Relaxed structures from a DFT study of the 180° domain wall on (10-10) in wurtzite Al0.667Mg0.222Ta0.111N

They can include metastable forms and reference structures, such as a clean host or a free molecule. Learned potentials proposed many of the starting structures, and made any amorphous part.

The alloy with the wall at one place (Al72Mg24N108Ta12), relaxed in r2SCAN+rVV10:
216
Lattice="9.9534 0 -0.0088 0 9.6537 -0.0073 -0.0229 1.5915 25.1194" pbc="T T T"
N 2.763 2.284 0.913
Al 4.752 2.266 0.923
Al 4.703 5.548 0.872
N 7.583 5.549 0.895
Mg 9.705 5.574 0.93
N 7.694 8.653 0.862
N 2.756 8.845 0.948
Al 9.582 2.306 0.96
N 2.753 5.481 0.997
Al 9.597 8.747 0.992
Al 4.732 8.806 0.956
N 7.739 2.455 1.105
N 5.153 0.704 1.834
Mg 7.17 0.692 1.791
Al 7.105 4 1.771
Al 7.221 7.13 1.769
N 5.213 7.165 1.81
N 0.23 0.716 1.854
Al 2.143 0.72 1.871
N 0.337 3.831 1.95
Ta 2.268 3.901 1.902
N 5.162 3.942 1.855
Mg 2.134 7.178 1.933
N 0.145 7.262 1.956
N 2.755 0.745 3.6
Al 4.593 0.734 3.607
Al 9.669 0.681 3.684
Al 4.7 3.932 3.707
Al 9.646 3.986 3.71
N 7.72 4.064 3.658
Ta 4.757 7.13 3.736
N 7.601 7.133 3.674
Al 9.582 7.172 3.695
N 7.746 0.647 3.783
N 2.817 4.038 3.789
N 2.884 7.048 3.863
N 5.333 2.32 4.49
N 5.281 8.825 4.53
Ta 7.287 2.334 4.56
N 9.931 2.353 4.605
N 0.245 5.552 4.619
Al 7.199 8.717 4.608
N 0.073 8.755 4.623
Mg 2.108 2.296 4.681
N 5.276 5.469 4.7
Al 7.197 5.591 4.685
Mg 2.148 8.806 4.697
Al 2.147 5.549 4.752
N 7.757 5.65 6.42
Al 9.667 8.647 6.421
N 7.768 2.278 6.462
Mg 4.555 2.354 6.528
Al 9.772 2.404 6.48
N 2.684 5.535 6.542
Al 9.621 5.57 6.484
Mg 4.606 8.717 6.537
N 7.692 8.692 6.454
Al 4.589 5.494 6.613
N 2.477 2.298 6.653
N 2.599 8.78 6.67
N 0.258 7.133 7.313
N 0.049 0.689 7.401
Al 2.104 0.689 7.43
N 5.417 0.701 7.437
Al 7.077 7.07 7.439
Al 2.122 7.157 7.439
Ta 7.252 0.667 7.467
Al 2.143 3.937 7.489
N 0.199 3.975 7.453
N 5.079 4.001 7.502
Mg 7.095 4.028 7.498
N 5.201 7.026 7.47
N 7.616 7.23 9.188
N 2.349 0.69 9.322
Mg 4.524 0.752 9.272
N 2.654 3.927 9.313
Al 4.598 3.94 9.294
Al 9.587 3.997 9.301
Al 4.6 7.002 9.252
Mg 9.621 7.046 9.252
N 2.663 7.105 9.299
Ta 9.823 0.698 9.365
N 7.783 3.814 9.358
N 7.771 0.672 9.457
Al 2.172 2.382 10.242
N 5.214 2.393 10.156
Al 7.03 2.428 10.206
Mg 7.115 5.519 10.247
N 5.192 8.632 10.225
Al 7.098 8.629 10.157
Al 2.149 8.663 10.186
N 0.193 2.353 10.281
N 0.251 5.43 10.32
Al 2.127 5.495 10.265
N 5.034 5.512 10.272
N 0.249 8.766 10.402
N 2.587 2.366 12.003
N 2.748 8.632 12.001
N 7.626 8.64 12.019
Mg 4.611 2.397 12.061
N 7.645 2.381 12.073
Al 9.643 2.404 12.119
N 2.684 5.524 12.122
Al 4.569 5.457 12.067
Al 9.599 5.483 12.097
Al 9.585 8.642 12.145
Ta 4.673 8.689 12.078
N 7.729 5.522 12.24
N 0.238 3.916 12.934
Al 2.119 3.882 12.956
N 0.183 7.126 12.993
Al 2.103 7.081 12.987
N 5.189 7.077 13
Mg 2.137 10.379 12.982
Ta 7.429 10.352 13.002
N 5.211 4.036 13.092
Al 7.063 4.017 13.064
Al 7.172 7.035 13.062
N 5.331 10.27 13.063
N 9.686 10.334 13.094
N 2.613 3.779 14.781
Al 4.55 3.926 14.812
N 2.252 7.339 14.794
N 7.53 3.801 14.855
Mg 0.148 3.938 14.93
Al 0.349 7.184 14.948
N 7.162 7.292 14.886
Al 5.282 7.171 14.958
Al 0.322 10.297 15.011
Al 5.22 10.325 14.977
N 7.213 10.31 14.966
N 2.179 10.373 14.984
N 4.765 2.253 15.836
Mg 2.51 5.586 15.783
N 4.808 5.556 15.757
N 9.901 5.673 15.833
Al 2.771 8.788 15.805
N 4.697 8.763 15.826
N 9.666 8.753 15.843
Al 2.759 2.251 15.853
Ta 7.742 2.306 15.92
Mg 7.835 5.585 15.866
Al 7.806 8.685 15.887
N 9.669 2.154 15.971
N 2.195 8.871 17.579
N 7.175 8.904 17.604
Al 5.227 2.229 17.703
N 2.213 2.291 17.692
Mg 0.463 5.486 17.748
Ta 5.018 5.494 17.691
Al 0.344 8.813 17.672
Al 5.301 8.823 17.671
Al 0.33 2.265 17.799
N 7.152 2.301 17.811
N 7.02 5.356 17.812
N 2.595 5.461 17.776
N 4.66 3.755 18.527
Al 2.765 3.867 18.625
Mg 2.747 7.235 18.63
Mg 7.655 7.16 18.559
N 4.872 7.262 18.63
Al 2.775 10.329 18.579
N 4.695 10.339 18.624
N 9.666 10.34 18.64
N 9.644 3.781 18.68
Al 7.773 3.888 18.681
N 9.801 7.282 18.705
Al 7.781 10.315 18.658
N 2.179 3.985 20.402
N 2.169 10.198 20.354
N 7.199 10.315 20.448
Al 0.321 3.803 20.454
Mg 5.178 3.793 20.494
N 7.275 3.787 20.511
Al 5.255 7.191 20.482
Al 5.268 10.344 20.484
Al 0.322 10.37 20.451
Ta 0.251 7.155 20.551
N 7.223 7.215 20.582
N 2.166 7.138 20.661
Mg 2.751 2.265 21.338
N 4.739 5.616 21.254
Al 7.775 2.199 21.426
N 9.716 2.256 21.426
Al 2.858 5.449 21.363
N 9.62 5.417 21.398
Ta 7.592 5.487 21.409
N 4.722 8.743 21.401
Al 2.827 8.787 21.356
Al 7.708 8.82 21.439
N 9.629 8.827 21.418
N 4.752 2.125 21.481
N 2.232 5.352 23.143
N 2.136 8.824 23.125
N 7.221 2.139 23.202
Al 5.348 2.256 23.203
N 7.237 5.6 23.235
Al 5.321 8.7 23.247
N 7.222 8.749 23.242
Al 0.235 2.328 23.305
N 2.148 2.328 23.345
Al 0.351 5.434 23.33
Mg 5.152 5.54 23.267
Al 0.254 8.746 23.276
N 9.706 7.104 23.974
Al 2.84 3.89 24.103
Mg 2.719 7.092 24.055
N 4.715 10.316 24.144
Al 7.794 10.307 24.137
Ta 2.738 10.361 24.141
N 4.747 3.75 24.184
Mg 7.632 3.862 24.214
N 9.77 3.894 24.21
Al 7.761 7.158 24.152
N 4.767 7.265 24.199
N 9.767 10.335 24.179

The alloy with the wall at one place (Al72Mg24N108Ta12), relaxed in r2SCAN+rVV10:
216
Lattice="9.9534 0 -0.0054 0 9.6537 -0.0077 -0.0142 1.5905 25.1081" pbc="T T T"
N 7.691 2.553 0.844
N 2.71 2.464 0.916
N 2.585 8.627 0.936
N 7.604 8.612 0.863
Mg 9.898 8.769 0.928
Al 4.567 2.348 1.03
Al 9.613 2.377 0.962
N 7.697 5.525 0.973
Al 9.766 5.517 1.013
Al 4.489 8.784 0.974
Al 4.547 5.483 1.069
N 2.699 5.559 1.06
N 5.114 0.725 1.818
Mg 7.337 0.777 1.824
N 0.018 0.859 1.842
Mg 2.057 0.754 1.869
N 5.204 3.929 1.926
Al 7.086 3.89 1.909
N 0.242 3.953 1.857
Al 2.145 3.959 1.871
Al 2.111 7.114 1.92
N 5.176 7.131 1.904
Ta 7.154 7.171 1.919
N 0.194 7.014 1.971
N 2.707 4.042 3.641
N 7.73 4.103 3.631
Mg 9.476 0.675 3.741
Al 4.556 3.996 3.749
Al 9.609 4.019 3.679
N 2.684 7.124 3.749
N 2.886 0.549 3.774
Ta 4.809 0.678 3.756
Al 4.547 7.069 3.796
N 7.727 7.15 3.817
Al 9.685 7.117 3.78
N 7.369 0.637 3.873
Mg 2.264 2.317 4.616
Al 2.136 5.511 4.639
N 5.24 8.593 4.59
N 5.015 2.428 4.72
Mg 7.147 2.445 4.654
N 0.125 2.472 4.697
N 0.221 5.533 4.689
N 5.222 5.532 4.661
Al 7.114 5.517 4.675
N 0.228 8.641 4.697
Al 2.123 8.72 4.674
Al 7.117 8.711 4.709
N 2.773 5.416 6.398
N 2.613 8.835 6.429
Ta 9.82 2.377 6.547
Al 4.633 5.513 6.52
N 7.683 5.501 6.48
Al 9.592 5.601 6.491
N 7.691 8.633 6.539
Al 9.687 8.614 6.478
Al 4.513 2.382 6.556
N 7.833 2.453 6.641
Mg 4.606 8.683 6.561
N 2.577 2.306 6.678
N 5.334 0.859 7.325
N 0.112 0.603 7.408
Al 2.166 0.612 7.431
Ta 7.213 0.717 7.401
N 5.208 3.912 7.432
Al 2.215 3.988 7.399
Mg 2.176 7.13 7.358
Al 7.085 4.013 7.472
N 0.268 4.07 7.482
N 5.221 6.99 7.522
Al 7.097 7.029 7.486
N 0.119 7.101 7.468
N 2.803 3.987 9.185
N 2.598 10.205 9.18
Al 9.655 0.69 9.321
N 7.715 0.789 9.251
Al 4.7 3.908 9.289
Al 9.551 3.939 9.3
N 7.67 3.97 9.26
N 7.703 6.982 9.251
Al 9.545 7.13 9.254
Al 4.686 7.152 9.327
Mg 4.631 0.677 9.363
N 2.737 7.168 9.364
N 0.064 2.34 10.025
Mg 2.136 2.259 10.057
Al 2.119 8.759 10.143
N 5.289 2.427 10.229
Al 7.203 2.377 10.199
N 0.243 5.524 10.204
Ta 2.232 5.542 10.192
N 5.09 5.512 10.202
Al 7.072 5.509 10.17
N 0.141 8.711 10.201
N 5.137 8.628 10.284
Mg 7.207 8.695 10.251
N 7.185 5.399 12.025
N 2.274 2.216 12.072
Mg 0.162 2.324 12.063
Al 5.377 2.329 12.059
N 7.33 2.327 12.13
Al 5.307 5.54 12.079
N 2.27 5.619 12.115
Al 0.234 8.701 12.125
N 2.225 8.709 12.055
Al 5.353 8.713 12.096
Al 0.295 5.562 12.202
N 7.183 8.873 12.281
Mg 7.772 7.098 12.939
N 4.819 3.908 12.976
Al 7.853 3.951 12.96
N 4.742 7.117 12.984
N 9.788 7.135 13.009
Al 2.83 7.158 13.038
Ta 2.734 10.358 13.013
N 4.731 10.419 13.006
Al 7.856 10.382 12.988
Mg 2.711 3.895 13.065
N 9.719 4.047 13.11
N 9.736 10.235 13.098
Al 0.392 7.121 14.809
N 2.217 7.193 14.754
Al 5.288 7.153 14.785
Al 5.314 10.371 14.836
Al 0.394 3.912 14.904
Ta 5.24 3.897 14.855
N 7.237 3.933 14.855
Al 0.304 10.397 14.885
N 2.196 10.459 14.91
N 7.229 10.501 14.851
N 2.245 3.808 14.995
N 7.221 7.037 14.96
N 4.79 5.55 15.626
N 4.972 8.767 15.61
Ta 7.686 8.748 15.721
N 4.701 2.245 15.844
N 9.697 2.309 15.795
Al 7.891 5.495 15.801
Mg 2.692 5.567 15.821
N 9.78 5.551 15.801
Mg 2.861 8.73 15.821
N 9.686 8.751 15.824
Al 2.74 2.323 15.907
Al 7.826 2.367 15.852
N 7.156 2.419 17.573
Mg 5.119 5.366 17.611
N 7.291 5.462 17.592
N 7.268 8.723 17.581
Mg 5.095 8.893 17.619
Al 0.33 2.302 17.658
N 2.222 2.295 17.705
Al 0.377 5.483 17.65
Al 0.411 8.778 17.702
Al 5.289 2.293 17.761
N 2.334 8.711 17.83
N 2.292 5.54 17.858
N 9.677 3.914 18.427
Al 7.805 3.877 18.547
N 9.676 7.133 18.541
Al 2.927 7.117 18.622
N 5.05 7.112 18.619
Ta 7.132 7.081 18.602
N 9.84 10.346 18.573
Mg 7.784 10.437 18.645
N 4.663 3.776 18.661
Al 2.8 3.867 18.658
Al 2.799 10.391 18.674
N 4.674 10.488 18.7
N 7.163 3.997 20.327
Mg 0.297 3.798 20.4
Al 5.263 3.803 20.415
Ta 0.27 7.119 20.415
Al 0.341 10.436 20.422
N 2.332 3.856 20.474
N 2.252 7.1 20.491
N 7.107 10.206 20.502
Al 5.259 10.339 20.492
N 2.224 10.377 20.486
N 7.349 7.09 20.574
Mg 5.167 7.171 20.632
Al 7.79 5.409 21.284
N 9.695 8.746 21.346
N 9.734 2.187 21.421
Al 2.81 2.296 21.421
Mg 7.713 2.257 21.398
Al 2.757 5.387 21.373
N 4.66 5.379 21.428
Al 7.753 8.787 21.35
Al 2.805 8.854 21.417
N 4.61 8.857 21.395
N 4.749 2.298 21.468
N 9.673 5.57 21.451
N 7.203 5.393 23.137
Al 0.316 2.252 23.177
Al 0.38 5.407 23.243
N 2.254 5.396 23.183
N 7.331 8.714 23.236
Al 0.329 8.824 23.204
N 2.166 8.825 23.171
Al 5.276 2.199 23.297
N 2.219 2.284 23.268
Ta 5.19 5.401 23.278
Mg 5.182 8.811 23.282
N 7.133 2.277 23.409
N 9.673 10.331 24.014
N 9.721 3.884 24.097
Ta 7.697 7.083 24.126
N 9.692 7.081 24.124
Al 7.83 10.385 24.118
Al 2.669 3.844 24.183
N 4.696 3.817 24.216
Al 7.823 3.791 24.16
Mg 2.632 7.147 24.16
Al 2.729 10.338 24.154
N 5.006 6.996 24.326
N 4.628 10.43 24.261

The alloy with the wall at one place (Al72Mg24N108Ta12), relaxed in r2SCAN+rVV10:
216
Lattice="9.9534 0 0 0 9.6537 0 -0.0277 1.5704 25.1094" pbc="T T T"
N 7.689 2.553 0.845
N 2.707 2.465 0.919
N 2.584 8.629 0.941
N 7.602 8.614 0.863
Mg 9.898 8.771 0.936
Al 4.564 2.349 1.032
Al 9.612 2.377 0.972
N 7.697 5.527 0.973
Al 9.765 5.519 1.024
Al 4.487 8.785 0.978
Al 4.545 5.484 1.068
N 2.696 5.561 1.065
N 5.107 0.727 1.824
Mg 7.335 0.777 1.829
N 0.018 0.859 1.847
Mg 2.057 0.756 1.879
N 5.202 3.931 1.923
Al 7.084 3.892 1.909
N 0.239 3.954 1.861
Al 2.141 3.959 1.874
Al 2.109 7.117 1.926
N 5.174 7.13 1.903
Ta 7.153 7.174 1.92
N 0.192 7.017 1.978
N 2.702 4.043 3.646
N 7.73 4.105 3.629
Al 4.553 3.999 3.745
Al 9.608 4.017 3.692
N 2.88 0.551 3.791
Ta 4.804 0.682 3.763
Mg 9.477 0.673 3.753
N 2.681 7.127 3.759
Al 4.546 7.069 3.793
Al 9.684 7.122 3.795
N 7.726 7.151 3.816
N 7.37 0.638 3.874
Mg 2.26 2.322 4.633
Mg 7.136 2.446 4.645
Al 2.131 5.511 4.64
N 5.24 8.591 4.579
N 5.011 2.439 4.713
N 0.121 2.468 4.703
N 0.221 5.536 4.694
N 5.218 5.531 4.659
Al 7.109 5.519 4.667
N 0.225 8.641 4.721
Al 2.118 8.722 4.689
Al 7.116 8.713 4.711
N 2.77 5.409 6.406
N 2.617 8.832 6.449
Al 4.629 5.508 6.521
N 7.692 5.503 6.469
Al 9.588 5.605 6.5
N 7.691 8.626 6.538
Al 9.669 8.62 6.512
Mg 4.603 8.669 6.542
Al 4.519 2.396 6.558
Ta 9.773 2.366 6.556
N 7.803 2.457 6.635
N 2.606 2.313 6.705
N 5.295 0.839 7.255
N 0.109 0.615 7.427
Al 2.189 0.626 7.417
Ta 7.191 0.719 7.398
N 5.201 3.922 7.434
Al 2.188 3.987 7.384
Al 7.108 4.021 7.443
N 0.227 4.056 7.44
Al 7.132 7.03 7.45
Mg 2.188 7.118 7.353
N 5.216 6.989 7.48
N 0.078 7.098 7.489
N 7.31 0.791 9.264
N 7.285 3.946 9.309
N 2.186 4.019 9.263
N 7.247 7.01 9.315
Al 5.364 7.12 9.34
N 2.264 10.209 9.26
Al 0.358 0.643 9.395
Mg 5.143 0.704 9.36
Al 5.365 3.894 9.352
Al 0.268 3.951 9.363
N 2.196 7.148 9.416
Al 0.23 7.159 9.351
N 9.712 2.309 10.048
Mg 2.813 2.281 10.156
Al 7.831 2.35 10.185
N 4.752 5.51 10.239
Al 7.82 5.508 10.228
Ta 2.786 5.55 10.243
Al 2.824 8.726 10.206
N 4.831 2.441 10.291
N 9.739 5.525 10.279
N 4.701 8.597 10.29
Mg 7.764 8.727 10.282
N 9.809 8.739 10.281
Al 5.408 2.334 12.007
N 7.211 5.402 12.001
N 2.249 2.204 12.097
Mg 0.209 2.314 12.076
N 7.339 2.325 12.073
Al 5.374 5.534 12.072
Al 0.28 5.565 12.148
N 2.213 5.615 12.08
Al 0.295 8.697 12.102
N 2.268 8.71 12.057
Al 5.325 8.71 12.064
N 7.13 8.88 12.205
Mg 7.779 7.126 12.932
N 4.847 3.916 12.967
Al 7.862 3.941 12.96
Al 2.817 7.138 13.044
N 4.749 7.101 12.963
N 9.801 7.143 13.014
Ta 2.743 10.359 13.044
N 4.735 10.426 12.996
Al 7.849 10.366 12.959
Mg 2.705 3.902 13.062
N 9.724 4.044 13.113
N 9.731 10.217 13.103
Ta 5.242 3.893 14.848
N 7.239 3.927 14.847
Al 0.393 7.112 14.8
N 2.223 7.18 14.759
Al 5.288 7.15 14.775
Al 5.317 10.366 14.827
N 7.234 10.489 14.831
Al 0.394 3.91 14.896
N 7.225 7.043 14.948
Al 0.294 10.391 14.884
N 2.187 10.45 14.93
N 2.251 3.804 14.994
N 4.795 5.548 15.62
N 4.967 8.762 15.603
Ta 7.692 8.746 15.726
N 4.703 2.237 15.838
N 9.697 2.306 15.8
Al 7.828 2.361 15.843
Al 7.893 5.494 15.792
N 9.78 5.547 15.806
Mg 2.696 5.558 15.827
Mg 2.859 8.72 15.827
N 9.687 8.744 15.835
Al 2.742 2.319 15.911
N 7.156 2.414 17.565
Mg 5.121 5.363 17.607
Al 0.375 5.481 17.649
N 7.291 5.461 17.584
N 7.264 8.721 17.582
Mg 5.093 8.889 17.615
Al 0.329 2.3 17.657
N 2.222 2.293 17.708
Al 0.412 8.775 17.706
Al 5.289 2.289 17.757
N 2.334 8.707 17.834
N 2.291 5.537 17.86
N 9.675 3.911 18.432
Al 7.804 3.875 18.541
N 9.674 7.13 18.547
Al 2.927 7.114 18.626
N 5.05 7.108 18.619
Ta 7.132 7.078 18.601
N 9.839 10.343 18.579
Mg 7.784 10.436 18.645
N 4.664 3.773 18.658
Al 2.8 3.865 18.66
Al 2.799 10.389 18.676
N 4.675 10.485 18.698
N 7.162 3.997 20.323
Mg 0.296 3.797 20.4
Al 5.263 3.802 20.413
Ta 0.269 7.117 20.416
Al 0.341 10.435 20.424
N 2.332 3.855 20.475
N 2.251 7.098 20.493
N 7.106 10.205 20.502
Al 5.259 10.337 20.491
N 2.224 10.376 20.487
N 7.349 7.089 20.573
Mg 5.167 7.17 20.632
Al 7.788 5.407 21.284
N 9.733 2.187 21.428
Al 2.81 2.295 21.422
Mg 7.712 2.257 21.398
Al 2.757 5.386 21.375
N 4.659 5.378 21.429
N 9.695 8.745 21.353
Al 7.753 8.786 21.351
Al 2.804 8.853 21.419
N 4.61 8.856 21.396
N 4.749 2.297 21.468
N 9.672 5.569 21.458
N 7.202 5.392 23.138
Al 0.316 2.251 23.179
Al 0.379 5.406 23.246
N 2.252 5.395 23.184
N 7.33 8.713 23.236
Al 0.329 8.824 23.206
N 2.166 8.825 23.173
Al 5.275 2.2 23.298
N 2.218 2.284 23.27
Ta 5.189 5.4 23.279
Mg 5.18 8.811 23.284
N 7.132 2.277 23.409
N 9.673 10.331 24.021
N 9.72 3.884 24.105
Ta 7.698 7.082 24.127
N 9.693 7.081 24.132
Al 7.829 10.385 24.119
Al 2.667 3.844 24.186
N 4.694 3.817 24.217
Al 7.822 3.79 24.162
Mg 2.63 7.147 24.163
Al 2.728 10.338 24.158
N 5.001 6.996 24.325
N 4.627 10.431 24.264

The alloy with the wall at one place (Al72Mg24N108Ta12), relaxed in r2SCAN+rVV10:
216
Lattice="9.9534 0 0 0 9.6537 0 -0.0277 1.5704 25.1094" pbc="T T T"
N 7.703 2.555 0.848
N 2.722 2.465 0.921
N 2.597 8.629 0.941
N 7.617 8.613 0.868
Mg 9.91 8.77 0.939
Al 4.579 2.348 1.035
Al 9.624 2.378 0.973
N 7.709 5.526 0.979
Al 9.777 5.518 1.024
Al 4.501 8.785 0.979
Al 4.56 5.484 1.074
N 2.712 5.56 1.065
N 5.127 0.726 1.821
Mg 7.349 0.778 1.829
N 0.03 0.86 1.847
Mg 2.069 0.755 1.875
N 5.217 3.929 1.93
Al 7.098 3.891 1.916
N 0.254 3.954 1.862
Al 2.157 3.959 1.875
Al 2.123 7.116 1.924
N 5.189 7.132 1.908
Ta 7.167 7.173 1.926
N 0.206 7.015 1.976
N 2.72 4.043 3.645
N 7.743 4.104 3.637
Al 9.621 4.02 3.691
N 2.9 0.551 3.778
Ta 4.822 0.68 3.76
Mg 9.488 0.677 3.752
Al 4.569 3.998 3.752
N 2.697 7.126 3.752
Al 4.56 7.071 3.799
Al 9.697 7.119 3.791
N 7.74 7.152 3.823
N 7.381 0.639 3.876
Mg 2.28 2.319 4.624
Al 2.148 5.513 4.641
N 5.253 8.594 4.593
N 5.026 2.431 4.724
Mg 7.158 2.446 4.662
N 0.141 2.474 4.702
N 0.234 5.534 4.696
N 5.236 5.534 4.662
Al 7.129 5.518 4.684
N 0.241 8.644 4.701
Al 2.136 8.723 4.678
Al 7.131 8.715 4.718
N 2.786 5.418 6.397
N 2.628 8.838 6.431
Al 4.647 5.513 6.516
N 7.698 5.501 6.489
Al 9.604 5.603 6.504
N 7.705 8.636 6.547
Al 9.696 8.616 6.486
Al 4.527 2.385 6.561
Ta 9.834 2.379 6.557
N 7.85 2.456 6.644
Mg 4.622 8.683 6.562
N 2.589 2.308 6.69
N 5.354 0.861 7.319
N 0.118 0.604 7.414
Al 2.174 0.61 7.439
Ta 7.235 0.723 7.417
N 5.223 3.917 7.431
Al 2.226 3.995 7.402
Mg 2.192 7.132 7.361
Al 7.101 4.014 7.486
N 0.277 4.072 7.493
N 5.239 6.986 7.519
Al 7.117 7.03 7.498
N 0.133 7.105 7.473
N 2.828 4.026 9.184
N 2.607 10.194 9.193
Mg 4.64 0.671 9.321
Al 9.675 0.695 9.333
N 7.716 0.81 9.27
Al 4.731 3.935 9.284
Al 9.546 3.917 9.313
N 7.661 3.951 9.277
N 7.711 6.995 9.265
Al 4.723 7.132 9.319
Al 9.551 7.152 9.259
N 2.759 7.152 9.36
N 0.147 2.338 10.025
Mg 2.172 2.266 10.062
N 5.234 2.425 10.236
N 0.235 5.527 10.216
Ta 2.199 5.544 10.192
N 5.183 5.511 10.236
Al 7.108 5.509 10.226
N 0.192 8.717 10.232
Al 2.136 8.748 10.162
Al 7.119 2.389 10.264
N 5.161 8.63 10.266
Mg 7.166 8.707 10.278
N 2.734 2.23 12.035
Al 4.652 2.321 11.982
Mg 9.71 2.251 12.006
N 7.745 5.424 11.967
N 2.738 5.635 12.036
N 2.73 8.681 12.013
Al 4.688 8.671 12.019
N 7.606 2.321 12.078
Al 4.668 5.585 12.053
Al 9.602 5.572 12.094
Al 9.584 8.734 12.091
N 7.773 8.908 12.212
N 4.894 3.932 12.944
N 0.197 7.143 12.936
Mg 7.211 7.12 12.884
Al 7.077 10.424 12.896
Mg 2.275 3.927 13.044
Al 7.86 3.897 13.001
N 5.124 7.125 12.959
Al 2.149 7.152 12.976
Ta 2.318 10.323 13.028
N 5.073 10.368 12.954
N 9.872 4.008 13.121
N 0.375 10.223 13.055
Ta 5.233 3.903 14.803
N 7.26 3.928 14.849
N 2.204 7.183 14.789
Al 5.261 7.154 14.787
Al 5.238 10.364 14.848
N 7.2 10.491 14.84
Al 0.365 7.112 14.859
N 2.238 3.802 15.023
Al 0.385 3.905 14.951
N 7.255 7.05 14.968
Al 0.365 10.384 14.965
N 2.291 10.451 14.999
N 4.801 5.548 15.616
N 4.974 8.754 15.639
Ta 7.676 8.761 15.713
N 4.722 2.262 15.842
N 9.695 2.285 15.81
Al 7.815 2.35 15.839
Al 7.875 5.493 15.803
N 9.76 5.545 15.821
Mg 2.716 5.559 15.82
Mg 2.891 8.698 15.846
N 9.694 8.759 15.815
Al 2.784 2.339 15.937
N 7.169 2.412 17.571
Mg 5.129 5.361 17.602
N 7.291 5.456 17.594
N 7.283 8.721 17.584
Mg 5.113 8.894 17.639
Al 0.341 2.299 17.675
N 2.232 2.299 17.725
Al 0.385 5.482 17.66
Al 0.423 8.774 17.715
Al 5.303 2.298 17.759
N 2.339 8.706 17.847
N 2.3 5.539 17.86
N 9.684 3.911 18.436
Al 7.811 3.873 18.546
N 9.684 7.131 18.548
Al 2.938 7.112 18.632
N 5.059 7.106 18.624
Ta 7.141 7.078 18.602
N 9.85 10.341 18.585
Mg 7.793 10.434 18.649
N 4.675 3.777 18.665
Al 2.812 3.869 18.67
Al 2.81 10.39 18.682
N 4.685 10.494 18.703
N 7.174 3.996 20.329
Mg 0.306 3.797 20.406
Al 5.274 3.804 20.418
Ta 0.278 7.118 20.42
Al 0.352 10.433 20.431
N 2.341 3.858 20.483
N 2.26 7.097 20.499
N 7.117 10.206 20.507
Al 5.27 10.341 20.497
N 2.235 10.376 20.494
N 7.361 7.09 20.575
Mg 5.18 7.17 20.636
Al 7.799 5.409 21.287
N 9.744 2.187 21.432
Al 2.821 2.296 21.427
Mg 7.723 2.257 21.403
Al 2.768 5.387 21.382
N 4.671 5.379 21.434
N 9.707 8.745 21.357
Al 7.763 8.786 21.355
Al 2.816 8.853 21.423
N 4.621 8.856 21.398
N 4.76 2.299 21.473
N 9.683 5.57 21.462
N 7.215 5.392 23.141
Al 0.328 2.251 23.183
Al 0.39 5.407 23.249
N 2.264 5.396 23.19
N 7.342 8.714 23.24
Al 0.341 8.823 23.211
N 2.178 8.825 23.177
Al 5.288 2.2 23.302
N 2.23 2.284 23.274
Ta 5.202 5.401 23.283
Mg 5.193 8.811 23.286
N 7.145 2.277 23.414
N 9.685 10.33 24.024
N 9.732 3.884 24.107
Ta 7.707 7.083 24.132
N 9.702 7.08 24.135
Al 7.841 10.385 24.123
Al 2.68 3.844 24.189
N 4.707 3.817 24.22
Al 7.834 3.791 24.165
Mg 2.645 7.147 24.166
Al 2.741 10.338 24.16
N 5.019 6.997 24.33
N 4.64 10.43 24.265
